Relaxed surfaces of LaN (R3m)

Miller indices refer to the conventional cell with roughly a = 3.8 Å, c = 9.2 Å. A slab's termination, or an adsorbate's site, needn't be the most stable one. Unless it was free, the lattice is the bulk crystal's, which may come from another functional.

A (01-12) slab (6 La and 6 N atoms), relaxed in r2SCAN+rVV10 with the first 4 atoms held:
12
Lattice="3.7417 0 0 0 3.7486 0 0 0 29.0185" pbc="T T F"
N 3.542 0 13.116
La 1.865 1.874 13.254
N 1.664 1.874 15.765
La 3.729 0 15.902
La 1.873 1.874 7.975
N 3.509 0 8.119
N 1.793 1.874 10.434
La 3.73 0 10.536
La 1.85 1.874 18.54
N 3.672 0 18.636
N 1.68 1.874 20.92
La 3.734 0 21.082

A (12-32) slab (13 La and 13 N atoms), relaxed in r2SCAN+rVV10 with the first 10 atoms held:
26
Lattice="5.2964 0 0 -2.6335 5.9171 0 0 0 29.9238" pbc="T T F"
La 2.643 0.007 12.622
N -2.502 5.74 12.561
N 0.141 3.372 13.746
La 2.652 3.556 13.807
N 2.785 1.004 14.931
La -0.001 1.188 14.993
N 2.794 4.553 16.116
La 0.009 4.737 16.178
N 0.141 2.185 17.301
La 2.652 2.369 17.363
La -0.009 3.304 7.976
N 2.911 3.282 8.233
La 2.658 1.197 9.147
N 0.048 1.335 9.198
N 0.138 4.536 10.02
La 2.676 4.767 10.072
N 2.707 2.146 11.423
La 0.005 2.382 11.426
La 2.662 5.86 18.472
N 0.077 5.888 18.553
La 0.02 3.43 19.847
N 2.774 3.528 19.87
N 0.066 0.853 20.731
La 2.656 1.025 20.796
N 0.275 4.827 21.702
La 2.649 4.814 21.937

A (02-21) slab (20 La and 20 N atoms), relaxed in r2SCAN+rVV10 with the first 18 atoms held:
40
Lattice="6.4767 0 0 2.1696 7.1764 0 0 0 31.6227" pbc="T T F"
La 3.255 2.932 12.615
La 4.34 6.52 12.615
N 0.87 1.695 13.372
N 1.955 5.283 13.372
La 5.409 0.323 14.213
La 6.494 3.911 14.213
N 4.108 2.674 14.971
N 5.193 6.262 14.971
La 2.171 1.302 15.811
La 3.255 4.89 15.811
N 6.262 0.065 16.569
N 7.347 3.653 16.569
La 5.409 2.281 17.41
La 6.494 5.869 17.41
N 3.023 1.044 18.167
N 4.108 4.632 18.167
La 2.171 3.26 19.008
La 3.255 6.848 19.008
La 5.886 0.112 7.938
N 5.082 2.055 8.876
N 6.298 6.179 8.875
La 4.464 4.524 9.331
La 3.038 1.067 9.575
N 2.922 6.864 9.805
N 2.095 3.259 10.517
La 7.584 5.492 10.933
La 6.462 2.019 10.953
N 5.248 4.307 11.553
N 4.029 0.68 11.9
N 7.498 5.555 19.74
N 6.383 1.969 20.002
La 5.441 4.276 20.606
La 4.243 0.75 20.722
N 2.871 2.828 21.232
N 4.506 6.457 21.701
La 2.239 5.177 22.036
La 0.902 1.778 22.233
N 6.627 4.147 22.703
N 7.551 7.156 22.744
La 5.805 6.074 23.644
